Relaxed surfaces of Mo3Rh4 (P21/m)

Miller indices refer to the conventional cell with roughly a = 4.8 Å, b = 4.4 Å, c = 9.9 Å, beta = 103.9°. A slab's termination, or an adsorbate's site, needn't be the most stable one. Unless it was free, the lattice is the bulk crystal's, which may come from another functional.

A (010) slab (18 Mo and 24 Rh atoms), relaxed in r2SCAN:
42
Lattice="4.7979 0 0 -2.3755 9.587 0 0 0 25.5075" pbc="T T F"
Rh 3.223 0.016 7.294
Rh 3.183 2.736 7.304
Rh 0.828 6.856 7.342
Mo 0.785 1.365 7.397
Mo 0.769 4.159 7.447
Rh 3.176 5.447 7.353
Mo -1.616 8.12 7.415
Mo 3.968 1.385 9.41
Mo 1.601 8.254 9.417
Rh -0.826 9.558 9.44
Rh 1.588 2.707 9.479
Rh -0.806 4.095 9.474
Mo 1.649 5.455 9.471
Rh -0.794 6.835 9.462
Rh 3.225 0.029 11.637
Rh 3.191 2.752 11.646
Rh 0.814 6.868 11.647
Mo 0.807 1.31 11.699
Mo 0.751 4.081 11.711
Rh 3.244 5.472 11.663
Mo -1.551 8.202 11.704
Mo 3.973 1.385 13.803
Rh -0.822 4.115 13.844
Mo 1.672 5.506 13.797
Mo 1.615 8.277 13.809
Rh 1.609 2.719 13.86
Rh -0.769 6.835 13.862
Rh -0.803 9.558 13.87
Rh 3.217 2.752 16.046
Mo 0.773 4.132 16.037
Rh 3.229 5.492 16.034
Rh 0.834 6.88 16.029
Rh 3.248 0.029 16.068
Mo 0.821 1.333 16.091
Mo -1.546 8.202 16.098
Mo 4.038 1.467 18.092
Mo 1.653 5.428 18.06
Mo 1.638 8.222 18.11
Rh 1.594 2.731 18.165
Rh -0.754 4.14 18.155
Rh -0.76 6.851 18.204
Rh -0.801 9.571 18.214

A (11-4) slab (30 Mo and 40 Rh atoms), relaxed in r2SCAN:
70
Lattice="6.4904 0 0 -0.5498 14.8379 0 0 0 23.3259" pbc="T T F"
Rh 3.774 6.072 7.313
Rh 0.188 1.829 7.375
Rh 0.769 10.193 7.366
Rh 4.289 14.435 7.398
Mo 1.891 3.805 7.489
Mo 5.507 8.003 7.463
Mo 2.558 12.34 7.468
Rh 4.01 2.146 7.681
Mo 5.615 4.304 7.709
Rh 1.076 6.322 7.687
Mo 2.706 8.538 7.707
Rh 4.622 10.565 7.663
Rh -0.031 12.715 7.658
Mo 2.195 0.09 7.766
Rh 1.93 2.047 9.401
Rh 3.671 4.182 9.383
Mo 5.508 6.273 9.42
Rh 0.767 8.445 9.393
Mo 2.568 10.542 9.383
Rh 4.299 12.678 9.387
Mo -0.421 14.711 9.381
Mo 2.836 6.751 9.639
Rh 3.961 0.345 9.744
Rh 4.581 8.788 9.708
Mo -0.15 10.967 9.68
Mo 5.8 2.532 9.756
Rh 1.067 4.565 9.754
Rh 1.648 13.058 9.76
Rh 1.915 0.294 11.494
Mo 3.667 2.368 11.465
Rh 5.474 4.54 11.511
Rh 0.764 6.661 11.468
Mo 2.534 8.774 11.525
Rh 4.325 10.921 11.486
Mo -0.41 12.983 11.516
Rh 1.035 2.818 11.815
Rh 4.594 7.064 11.832
Mo -0.121 9.213 11.81
Rh 1.634 11.275 11.84
Mo 3.425 13.421 11.801
Rh 5.745 0.697 11.858
Mo 2.842 4.989 11.861
Rh 5.442 2.793 13.572
Mo 0.709 4.825 13.57
Rh 2.548 7.012 13.582
Rh 4.311 9.137 13.566
Mo -0.381 11.228 13.646
Rh 1.378 13.408 13.618
Mo 3.673 0.607 13.687
Mo 1.001 1.084 13.906
Rh 2.838 3.176 13.943
Rh 4.579 5.311 13.925
Mo -0.11 7.484 13.945
Rh 1.66 9.518 13.939
Mo 3.391 11.653 13.943
Rh 5.192 13.751 13.933
Rh 5.433 1.035 15.639
Mo 0.894 3.053 15.617
Rh 2.499 5.212 15.645
Mo 4.314 7.268 15.56
Mo 3.253 13.658 15.619
Rh 5.99 9.48 15.668
Rh 1.337 11.631 15.663
Mo 4.618 3.552 15.837
Rh 1.67 7.76 15.928
Mo 3.401 9.855 15.857
Mo 0.453 14.192 15.862
Rh 2.735 1.286 16.013
Rh -0.169 5.529 15.951
Rh 5.191 12.002 15.96

A (113) slab (30 Mo and 40 Rh atoms), relaxed in r2SCAN:
70
Lattice="6.4904 0 0 0.5846 14.8138 0 0 0 23.3642" pbc="T T F"
Rh 2.535 2.106 7.394
Rh 5.509 6.327 7.367
Rh 1.95 10.509 7.387
Rh 4.857 14.784 7.442
Mo 0.694 4.208 7.459
Mo 3.649 8.509 7.454
Mo 6.548 12.682 7.451
Rh 6.367 1.718 7.673
Mo 4.505 3.872 7.721
Rh 2.796 5.989 7.651
Rh 5.748 10.153 7.709
Rh 3.982 12.293 7.706
Mo 0.945 8.101 7.769
Mo 2.205 14.375 7.771
Mo 4.315 1.75 9.41
Rh 2.518 3.904 9.404
Mo 0.757 6.003 9.358
Rh 5.434 8.149 9.408
Mo 3.588 10.285 9.414
Rh 1.899 12.369 9.443
Rh 6.62 14.484 9.458
Mo 1.62 1.374 9.707
Rh 6.319 3.499 9.707
Mo 4.562 5.631 9.697
Rh 2.798 7.74 9.737
Rh 3.973 14.039 9.747
Rh 1.016 9.852 9.758
Mo 5.816 11.961 9.759
Rh 6.074 1.449 11.54
Mo 4.26 3.51 11.462
Rh 2.504 5.697 11.481
Mo 0.671 7.789 11.499
Rh 5.474 9.89 11.516
Rh 3.682 12.035 11.543
Mo 1.923 14.106 11.523
Rh 3.36 1.014 11.824
Mo 1.606 3.171 11.842
Rh 6.337 5.242 11.822
Rh 4.545 7.388 11.848
Mo 2.857 9.488 11.865
Rh 1.025 11.58 11.883
Mo 5.759 13.767 11.902
Rh 6.045 3.238 13.617
Mo 4.203 5.316 13.605
Rh 2.513 7.425 13.607
Rh 0.73 9.537 13.627
Mo 1.324 1.089 13.657
Mo 5.456 11.646 13.668
Rh 3.7 13.778 13.657
Rh 3.399 2.793 13.906
Rh 1.629 4.908 13.921
Mo 6.43 6.992 13.95
Mo 5.119 0.713 13.954
Rh 4.585 9.128 13.957
Mo 2.771 11.274 14.006
Rh 1.01 13.373 13.961
Mo 1.323 2.902 15.593
Mo 2.583 9.177 15.595
Mo 5.514 13.406 15.643
Rh 3.067 0.745 15.691
Rh 6.037 4.984 15.658
Rh 4.27 7.124 15.655
Rh 0.732 11.288 15.713
Rh 5.162 2.493 15.922
Mo 3.471 4.595 15.914
Mo 6.37 8.768 15.91
Mo 2.834 13.069 15.906
Rh 0.408 0.357 15.97
Rh 1.578 6.768 15.977
Rh 4.51 10.95 15.998

A (10-1) slab (18 Mo and 24 Rh atoms), relaxed in r2SCAN:
42
Lattice="4.371 0 0 0 9.8883 0 0 0 28.3515" pbc="T T F"
Rh 3.278 6.386 7.454
Rh 1.093 4.701 7.9
Rh 3.278 9.082 8.021
Mo 1.093 7.506 8.414
Rh 3.278 1.895 8.662
Mo 1.093 0.302 9.051
Mo 3.278 4.565 9.285
Mo 1.093 2.952 9.86
Mo 3.278 7.264 9.974
Rh 1.093 5.698 10.396
Mo 3.278 9.879 10.62
Rh 1.093 8.369 11.017
Rh 3.278 2.609 11.341
Rh 1.093 1.085 11.758
Rh 3.278 5.251 11.929
Rh 1.093 3.738 12.392
Rh 3.278 7.892 12.636
Mo 1.093 6.398 13.045
Rh 3.278 0.673 13.289
Mo 1.093 9.011 13.713
Mo 3.278 3.384 13.91
Mo 1.093 1.803 14.441
Mo 3.278 6.064 14.639
Rh 1.093 4.514 15.062
Mo 3.278 8.677 15.307
Rh 1.093 7.183 15.715
Rh 3.278 1.449 15.96
Rh 1.093 9.824 16.423
Rh 3.278 4.102 16.593
Rh 1.093 2.578 17.011
Rh 3.278 6.706 17.335
Mo 1.093 5.196 17.731
Rh 3.278 9.377 17.955
Mo 1.093 7.811 18.377
Mo 3.278 2.235 18.491
Mo 1.093 0.622 19.067
Mo 3.278 4.885 19.301
Rh 1.093 3.291 19.689
Mo 3.278 7.569 19.937
Rh 1.093 5.993 20.331
Rh 3.278 0.486 20.452
Rh 1.093 8.689 20.898

A (21-1) slab (30 Mo and 40 Rh atoms), relaxed in r2SCAN:
70
Lattice="9.9721 0 0 -4.9747 9.587 0 0 0 23.405" pbc="T T F"
Rh 1.287 0.007 7.348
Rh 1.178 2.784 7.371
Rh 6.295 4.112 7.424
Rh -3.528 6.824 7.405
Mo 1.488 8.26 7.365
Mo 6.245 1.407 7.453
Mo 1.386 5.459 7.519
Mo 8.903 1.311 7.685
Rh 4.011 2.741 7.669
Mo -1.158 4.077 7.73
Rh 4.035 5.53 7.698
Rh -0.811 6.823 7.687
Rh -0.897 9.556 7.696
Mo 4.102 8.183 7.783
Mo 2.435 1.408 9.359
Rh 2.472 4.129 9.436
Rh 2.513 6.847 9.445
Mo -2.548 8.271 9.396
Rh 2.487 9.56 9.437
Rh 7.457 2.69 9.462
Mo -2.455 5.489 9.454
Rh 0.157 2.76 9.748
Mo 5.11 4.09 9.709
Mo 0.241 8.187 9.727
Rh 0.184 0.042 9.773
Mo 5.157 1.317 9.768
Rh 0.214 5.463 9.784
Rh 5.184 6.863 9.784
Mo 8.607 1.384 11.537
Rh 3.641 2.721 11.516
Rh -1.357 4.12 11.533
Rh -1.321 6.831 11.509
Rh -1.348 9.554 11.466
Mo 3.684 5.506 11.575
Mo 3.635 8.274 11.558
Mo 1.362 1.313 11.847
Mo 1.313 4.081 11.83
Rh 6.345 0.033 11.939
Rh 6.318 2.756 11.896
Rh 6.355 5.467 11.872
Rh 1.356 6.866 11.889
Mo -3.61 8.203 11.868
Rh -0.187 2.724 13.621
Rh 4.783 4.123 13.621
Mo -0.159 8.27 13.637
Rh 4.813 9.545 13.632
Mo 4.756 1.4 13.678
Mo -0.112 5.497 13.696
Rh 4.84 6.827 13.657
Rh -2.46 6.897 13.943
Rh 2.511 0.027 13.968
Mo 7.545 1.316 14.009
Rh 2.484 2.74 13.96
Mo 7.452 4.098 13.951
Rh 2.526 5.458 13.969
Mo 2.563 8.179 14.046
Mo 0.895 1.404 15.622
Rh 5.895 0.031 15.709
Rh 5.808 2.764 15.718
Rh 0.963 4.057 15.707
Mo 6.155 5.51 15.675
Rh 0.986 6.846 15.736
Mo -3.906 8.276 15.72
Mo 3.611 4.128 15.886
Mo 3.51 1.327 16.04
Rh 8.526 2.763 16
Rh -1.297 5.475 15.981
Rh 3.819 6.803 16.034
Mo -1.248 8.18 15.952
Rh 3.711 9.58 16.057

A (100) slab (18 Mo and 24 Rh atoms), relaxed in r2SCAN:
42
Lattice="4.371 0 0 0 9.8769 0 0 0 28.3132" pbc="T T F"
Rh 3.278 2.316 7.394
Mo 1.093 3.662 7.945
Rh 3.278 9.524 8.011
Mo 1.093 1.132 8.404
Rh 3.278 6.899 8.654
Mo 1.093 8.291 9.078
Rh 3.278 4.209 9.312
Rh 1.093 5.686 9.682
Mo 3.278 1.565 9.958
Rh 1.093 3.062 10.414
Mo 3.278 8.804 10.584
Rh 1.093 0.392 10.99
Mo 3.278 6.084 11.188
Rh 1.093 7.619 11.696
Rh 3.278 3.418 11.966
Mo 1.093 4.949 12.438
Rh 3.278 0.749 12.633
Mo 1.093 2.236 13.076
Rh 3.278 7.961 13.26
Mo 1.093 9.482 13.681
Rh 3.278 5.338 13.956
Rh 1.093 6.847 14.357
Mo 3.278 2.702 14.632
Rh 1.093 4.223 15.054
Mo 3.278 0.072 15.237
Rh 1.093 1.559 15.68
Mo 3.278 7.236 15.875
Rh 1.093 8.767 16.347
Rh 3.278 4.566 16.617
Mo 1.093 6.101 17.126
Rh 3.278 1.916 17.324
Mo 1.093 3.381 17.73
Rh 3.278 9.123 17.9
Mo 1.093 0.743 18.356
Rh 3.278 6.499 18.631
Rh 1.093 7.976 19.001
Mo 3.278 3.893 19.235
Rh 1.093 5.286 19.659
Mo 3.278 1.176 19.91
Rh 1.093 2.661 20.302
Mo 3.278 8.523 20.368
Rh 1.093 9.869 20.919

A (110) slab (48 Mo and 64 Rh atoms), relaxed in r2SCAN:
112
Lattice="9.8769 0 0 2.3079 12.774 0 0 0 27.2459" pbc="T T F"
Mo 9.729 5.016 7.601
Mo 10.883 11.403 7.601
Mo 5.108 1.397 7.936
Mo 6.262 7.785 7.936
Mo 2.766 4.477 8.005
Mo 3.92 10.864 8.005
Rh 7.62 0.912 8.199
Rh 8.774 7.299 8.199
Rh 5.369 3.902 8.31
Rh 6.523 10.289 8.31
Rh 7.981 3.5 8.533
Rh 9.135 9.887 8.533
Rh 0.387 0.299 8.59
Rh 1.541 6.686 8.59
Rh 0.771 3.069 9.002
Rh 4.234 6.273 8.975
Rh 1.925 9.456 9.002
Rh 5.388 12.66 8.975
Rh 3.4 2.498 9.457
Rh 6.864 5.802 9.453
Rh 4.554 8.885 9.457
Rh 8.018 12.189 9.453
Mo 9.472 5.28 9.997
Mo 10.626 11.667 9.997
Mo 6.041 1.975 10.128
Mo 7.194 8.362 10.128
Mo 2.256 4.812 10.396
Mo 3.41 11.199 10.396
Mo 8.793 1.597 10.461
Mo 9.947 7.984 10.461
Mo 4.945 4.421 10.813
Mo 6.099 10.808 10.813
Mo 1.556 1.1 10.934
Mo 2.71 7.487 10.934
Rh 7.622 3.854 11.295
Rh 8.775 10.241 11.295
Rh 4.198 0.595 11.4
Rh 5.352 6.982 11.4
Rh 10.289 3.34 11.755
Rh 11.442 9.727 11.755
Rh 6.821 0.1 11.857
Rh 7.975 6.487 11.857
Rh 3.064 2.896 12.183
Rh 4.218 9.283 12.183
Rh 10.631 6.058 12.27
Rh 11.785 12.445 12.27
Rh 5.689 2.378 12.717
Rh 3.414 5.527 12.732
Rh 6.843 8.765 12.717
Rh 4.568 11.914 12.732
Mo 8.336 1.893 13.153
Mo 6.102 4.972 13.229
Mo 9.49 8.28 13.153
Mo 7.256 11.359 13.229
Mo 1.083 1.444 13.587
Mo 2.237 7.831 13.587
Mo 8.794 4.538 13.659
Mo 9.947 10.925 13.659
Mo 3.774 1.011 14.017
Mo 4.928 7.398 14.017
Mo 1.541 4.09 14.093
Mo 2.695 10.477 14.093
Rh 6.463 0.455 14.514
Rh 4.188 3.604 14.529
Rh 7.617 6.842 14.514
Rh 5.342 9.991 14.529
Rh 10.276 6.312 14.975
Rh 11.43 12.699 14.975
Rh 6.813 3.087 15.063
Rh 7.967 9.474 15.063
Rh 3.056 5.883 15.389
Rh 4.21 12.27 15.389
Rh 9.465 2.643 15.491
Rh 10.619 9.03 15.491
Rh 5.679 5.388 15.846
Rh 6.833 11.775 15.846
Rh 2.255 2.129 15.951
Rh 3.409 8.516 15.951
Mo 8.321 4.883 16.312
Mo 9.475 11.27 16.312
Mo 4.932 1.562 16.433
Mo 6.086 7.949 16.433
Mo 7.62 1.17 16.85
Mo 1.084 4.386 16.785
Mo 8.774 7.557 16.85
Mo 2.238 10.773 16.785
Mo 3.836 4.008 17.118
Mo 4.99 10.395 17.118
Mo 0.405 0.703 17.249
Mo 1.559 7.09 17.249
Rh 3.013 0.181 17.793
Rh 6.477 3.485 17.789
Rh 4.167 6.568 17.793
Rh 7.631 9.872 17.789
Rh 9.106 2.914 18.243
Rh 10.26 9.301 18.243
Rh 6.797 6.097 18.271
Rh 7.951 12.484 18.271
Rh 1.896 2.482 18.713
Rh 9.49 5.684 18.656
Rh 3.05 8.869 18.713
Rh 10.644 12.071 18.656
Rh 4.508 2.081 18.936
Rh 5.662 8.468 18.936
Rh 2.257 5.071 19.047
Rh 3.411 11.458 19.047
Mo 7.111 1.506 19.241
Mo 8.265 7.893 19.241
Mo 4.769 4.585 19.31
Mo 5.923 10.972 19.31
Mo 10.024 0.966 19.644
Mo 11.178 7.353 19.644

A (103) slab (30 Mo and 40 Rh atoms), relaxed in r2SCAN:
70
Lattice="4.371 0 0 0 19.3162 0 0 0 24.9882" pbc="T T F"
Rh 1.093 2.735 7.387
Rh 1.093 11.01 7.434
Rh 1.093 16.46 7.371
Mo 1.093 5.545 7.548
Rh 1.093 8.337 7.455
Mo 1.093 13.671 7.517
Mo 1.093 19.204 7.459
Rh 3.278 4.226 8.115
Mo 3.278 9.657 8.123
Rh 3.278 12.493 8.115
Rh 3.278 18.036 8.081
Mo 3.278 1.478 8.16
Rh 3.278 6.952 8.173
Mo 3.278 15.239 8.177
Rh 1.093 1.351 9.66
Mo 1.093 4.155 9.672
Rh 1.093 6.946 9.721
Rh 1.093 12.396 9.736
Rh 1.093 15.136 9.727
Mo 1.093 17.896 9.662
Mo 1.093 9.709 9.771
Mo 3.278 0.033 10.407
Rh 3.278 2.792 10.497
Mo 3.278 5.582 10.51
Rh 3.278 8.314 10.536
Mo 3.278 13.756 10.48
Rh 3.278 16.525 10.5
Rh 3.278 11.051 10.551
Rh 1.093 0.037 12.05
Mo 1.093 2.747 12.103
Rh 1.093 5.537 12.061
Rh 1.093 11.092 12.138
Rh 1.093 16.581 12.096
Mo 1.093 8.292 12.175
Mo 1.093 13.866 12.159
Mo 3.278 4.204 12.813
Mo 3.278 17.946 12.83
Rh 3.278 1.404 12.85
Rh 3.278 6.958 12.927
Mo 3.278 9.748 12.885
Rh 3.278 12.459 12.939
Rh 3.278 15.231 12.892
Rh 1.093 1.445 14.437
Rh 1.093 4.182 14.452
Mo 1.093 6.913 14.478
Rh 1.093 9.704 14.491
Rh 1.093 15.287 14.488
Mo 1.093 18.056 14.508
Mo 1.093 12.463 14.581
Mo 3.278 2.787 15.217
Rh 3.278 0.1 15.252
Rh 3.278 5.55 15.267
Mo 3.278 8.341 15.316
Rh 3.278 11.145 15.328
Mo 3.278 13.916 15.327
Rh 3.278 16.676 15.261
Rh 1.093 5.544 16.816
Mo 1.093 11.018 16.828
Mo 1.093 16.573 16.812
Rh 1.093 0.003 16.874
Mo 1.093 2.839 16.865
Rh 1.093 8.27 16.873
Rh 1.093 13.776 16.908
Mo 3.278 6.951 17.44
Rh 3.278 4.159 17.533
Mo 3.278 12.607 17.529
Mo 3.278 18.141 17.472
Rh 3.278 1.486 17.554
Rh 3.278 9.761 17.602
Rh 3.278 15.352 17.617

A (10-4) slab (30 Mo and 40 Rh atoms), relaxed in r2SCAN:
70
Lattice="4.371 0 0 0 19.357 0 0 0 24.9737" pbc="T T F"
Rh 1.093 9.603 7.423
Rh 1.093 12.412 7.416
Mo 1.093 15.279 7.422
Rh 1.093 18.059 7.403
Mo 1.093 1.439 7.451
Rh 1.093 4.096 7.463
Mo 1.093 6.782 7.521
Rh 3.278 16.473 8.048
Rh 3.278 2.695 8.118
Rh 3.278 5.507 8.147
Rh 3.278 10.986 8.079
Mo 3.278 8.292 8.216
Mo 3.278 13.763 8.188
Mo 3.278 19.313 8.243
Mo 1.093 16.577 9.594
Mo 1.093 2.689 9.721
Rh 1.093 5.51 9.748
Rh 1.093 8.271 9.749
Mo 1.093 11.039 9.657
Rh 1.093 13.868 9.676
Rh 1.093 19.345 9.767
Rh 3.278 1.347 10.518
Mo 3.278 4.163 10.542
Rh 3.278 6.878 10.485
Mo 3.278 9.663 10.519
Rh 3.278 12.382 10.454
Mo 3.278 15.196 10.474
Rh 3.278 17.951 10.485
Mo 1.093 12.384 12.035
Rh 1.093 1.354 12.099
Mo 1.093 6.877 12.082
Rh 1.093 9.672 12.103
Rh 1.093 15.158 12.063
Mo 1.093 17.885 12.136
Rh 1.093 4.114 12.169
Rh 3.278 13.759 12.805
Mo 3.278 19.346 12.838
Rh 3.278 2.715 12.911
Mo 3.278 5.489 12.939
Rh 3.278 8.202 12.871
Mo 3.278 10.996 12.892
Rh 3.278 16.52 12.875
Mo 1.093 13.71 14.432
Mo 1.093 2.677 14.5
Rh 1.093 5.491 14.52
Mo 1.093 8.21 14.455
Rh 1.093 10.995 14.489
Rh 1.093 16.526 14.456
Rh 1.093 19.279 14.489
Rh 3.278 9.602 15.225
Rh 3.278 12.364 15.225
Rh 3.278 17.885 15.206
Rh 3.278 4.006 15.298
Mo 3.278 6.835 15.317
Mo 3.278 15.185 15.253
Mo 3.278 1.296 15.38
Mo 1.093 17.917 16.73
Mo 1.093 4.11 16.786
Mo 1.093 9.582 16.758
Rh 1.093 12.366 16.826
Rh 1.093 1.4 16.925
Rh 1.093 6.888 16.895
Rh 1.093 15.179 16.856
Mo 3.278 11.092 17.453
Rh 3.278 13.777 17.51
Mo 3.278 16.435 17.522
Mo 3.278 2.594 17.552
Rh 3.278 5.461 17.557
Rh 3.278 8.27 17.551
Rh 3.278 19.172 17.571

A (001) slab (12 Mo and 16 Rh atoms), relaxed in r2SCAN:
28
Lattice="4.371 0 0 0 4.7979 0 0 0 32.386" pbc="T T F"
Rh 3.278 0.73 7.326
Mo 1.093 4.082 7.522
Rh 1.093 1.624 8.611
Rh 3.278 3.194 8.661
Mo 3.278 0.825 9.972
Mo 1.093 4.004 10.051
Rh 1.093 1.577 11.376
Rh 3.278 3.23 11.423
Mo 3.278 0.806 12.729
Mo 1.093 3.979 12.828
Rh 1.093 1.595 14.118
Rh 3.278 3.184 14.153
Mo 3.278 0.757 15.49
Rh 1.093 3.985 15.502
Mo 1.093 1.665 16.896
Rh 3.278 3.235 16.884
Rh 1.093 4.037 18.233
Rh 3.278 0.827 18.268
Mo 3.278 3.241 19.558
Mo 1.093 1.616 19.657
Rh 3.278 0.845 21.01
Rh 1.093 3.991 20.963
Mo 3.278 3.216 22.335
Mo 1.093 1.597 22.414
Rh 1.093 4.026 23.725
Rh 3.278 0.798 23.775
Mo 3.278 3.139 24.864
Rh 1.093 1.692 25.06

A (114) slab (36 Mo and 48 Rh atoms), relaxed in r2SCAN with the first 32 atoms held:
84
Lattice="6.4904 0 0 -2.9622 17.4031 0 0 0 25.0243" pbc="T T F"
Rh -0.155 5.318 10.614
Mo 0.69 7.901 10.559
Rh -1.024 9.964 10.85
Rh 4.552 7.439 10.878
Rh 3.683 12.085 11.114
Mo 2.838 9.502 11.169
Rh 1.036 11.608 11.38
Mo 1.93 14.155 11.351
Rh 0.165 16.277 11.645
Mo -0.751 13.762 11.688
Mo 1.335 0.945 11.82
Rh -2.542 15.833 11.863
Rh -0.452 3.099 12.128
Mo 5.145 0.552 12.157
Mo 4.237 5.204 12.339
Rh 3.392 2.621 12.394
Rh 2.523 7.268 12.63
Rh 1.608 4.742 12.658
Mo -0.106 6.805 12.949
Rh 0.739 9.389 12.894
Mo -1.013 11.458 13.131
Rh 4.583 8.911 13.16
Rh 3.711 13.58 13.425
Mo 2.796 11.065 13.468
Rh 1.005 13.136 13.643
Mo 1.92 15.651 13.6
Rh 3.095 0.402 13.908
Mo -0.761 15.258 13.937
Mo 1.293 2.508 14.119
Rh -2.514 17.327 14.174
Rh 5.155 2.045 14.438
Rh -0.421 4.571 14.41
Rh -1.724 15.364 7.382
Rh 6.066 0.068 7.62
Rh 4.25 12.675 7.61
Mo 2.243 14.942 7.776
Mo 4.227 2.106 7.921
Rh 0.444 17 7.857
Mo 1.575 1.763 8.142
Rh 2.561 4.226 8.087
Rh -0.152 3.834 8.328
Mo 0.69 6.34 8.428
Rh -0.989 8.371 8.596
Mo 4.508 5.929 8.689
Rh 2.805 7.989 8.853
Mo 3.55 10.48 8.896
Rh 1.024 10.103 9.118
Rh 1.956 12.617 9.082
Rh 0.153 14.724 9.328
Mo -0.653 12.221 9.387
Rh 3.99 14.318 9.62
Mo -1.602 16.841 9.562
Rh 6.066 1.576 9.838
Mo 2.212 16.431 9.807
Mo 4.301 3.659 10.023
Rh 3.372 1.138 10.082
Mo 1.614 3.254 10.326
Rh 2.489 5.79 10.318
Mo 3.488 4.105 14.706
Rh 4.273 6.671 14.676
Mo 2.511 8.736 14.95
Rh 1.644 6.219 14.956
Rh 0.754 10.857 15.187
Mo -0.17 8.339 15.252
Rh 4.544 10.418 15.437
Mo -1.045 12.93 15.489
Mo 2.758 12.576 15.701
Rh 3.67 15.12 15.744
Mo 1.902 17.205 15.806
Rh 1.007 14.693 15.946
Rh 3.112 1.907 16.162
Rh -0.786 16.842 16.199
Mo 0.543 1.518 16.357
Rh 1.339 4.032 16.409
Mo -0.36 6.074 16.594
Rh 5.13 3.65 16.696
Mo 3.448 5.641 16.866
Rh 4.273 8.155 16.957
Mo 2.564 10.257 17.118
Rh 1.559 7.791 17.204
Mo -0.106 9.9 17.346
Rh 0.735 12.355 17.382
Mo -1.055 14.502 17.352
Rh -1.949 11.833 17.686

A (12-1) slab (36 Mo and 48 Rh atoms), relaxed in r2SCAN:
84
Lattice="9.8883 0 0 -2.3508 10.2791 0 0 0 26.3703" pbc="T T F"
Rh 1.21 7.371 7.403
Rh 3.891 2.013 7.574
Rh -1.501 6.852 7.68
Mo 1.378 1.455 8.01
Rh 5.711 6.372 7.997
Mo 8.366 0.797 8.249
Mo 3.081 5.911 8.331
Mo 5.603 0.284 8.506
Mo 0.34 5.24 8.543
Rh 0.689 9.902 8.636
Mo 7.482 4.662 8.835
Rh -1.991 9.415 8.798
Rh 4.956 3.995 9.044
Rh 5.238 8.789 9.079
Rh 2.264 3.479 9.178
Rh -0.368 2.784 9.433
Rh 2.675 8.146 9.425
Mo -0.023 7.543 9.69
Rh 6.859 2.216 9.762
Mo 7.252 6.979 10.016
Mo 4.161 1.655 10.112
Mo 1.481 0.955 10.404
Mo 4.558 6.274 10.366
Rh 1.858 5.737 10.619
Mo 8.751 0.326 10.653
Rh -0.809 5.129 10.844
Rh 3.753 10.055 10.934
Rh 6.46 4.515 11.175
Rh 1.102 9.461 11.245
Rh 3.794 3.97 11.457
Rh -1.533 8.856 11.531
Mo 1.147 3.371 11.735
Rh 5.687 8.28 11.796
Mo 8.418 2.749 12.001
Mo 2.978 7.724 12.128
Mo 5.747 2.102 12.345
Mo 0.299 7.058 12.436
Rh 3.029 1.52 12.562
Mo 7.577 6.442 12.724
Rh 0.352 0.962 12.858
Rh 4.924 5.833 12.999
Rh 7.607 0.31 13.137
Rh 2.282 5.266 13.233
Rh 2.613 10.022 13.371
Rh -0.352 4.614 13.512
Mo -0.04 9.413 13.646
Rh 6.859 4.056 13.809
Mo 7.238 8.797 13.934
Mo 4.141 3.474 14.026
Mo 4.559 8.131 14.242
Mo 1.47 2.827 14.37
Mo 8.741 2.205 14.635
Rh 1.851 7.575 14.575
Rh -0.817 6.999 14.839
Rh 6.094 1.606 14.913
Rh 6.435 6.394 15.125
Rh 3.428 1.061 15.195
Rh 3.784 5.8 15.436
Rh 0.809 0.447 15.526
Mo 1.138 5.25 15.717
Rh 5.679 10.118 15.751
Mo 8.408 4.621 15.966
Mo 2.98 9.582 16.004
Mo 5.727 3.921 16.258
Mo 0.286 8.877 16.355
Rh 3.029 3.36 16.609
Mo 7.56 8.312 16.68
Rh 0.368 2.792 16.937
Rh 4.862 7.709 16.945
Rh 7.624 2.097 17.193
Rh 4.932 1.581 17.326
Rh 2.3 7.066 17.291
Mo 2.406 0.914 17.536
Rh -0.359 6.44 17.572
Rh 6.848 5.953 17.734
Mo 9.548 0.337 17.828
Mo 4.285 5.292 17.864
Mo 4.457 9.944 18.039
Mo 1.522 4.779 18.121
Mo 8.51 4.121 18.36
Rh 1.826 9.483 18.373
Rh -0.85 9.003 18.69
Rh 5.997 3.563 18.796
Rh 6.327 8.484 18.968
